Relaxed crystal structures

ScInS3 (R3c), relaxed in r2SCAN:
{"group": "R3c", "cell": {"a": 6.537, "c": 17.671}, "sites": [["Sc", "6a", 0, 0, 0], ["In", "6a", 0, 0, 0.2009], ["S", "18b", 0.011, 0.6998, 0.0941]]}
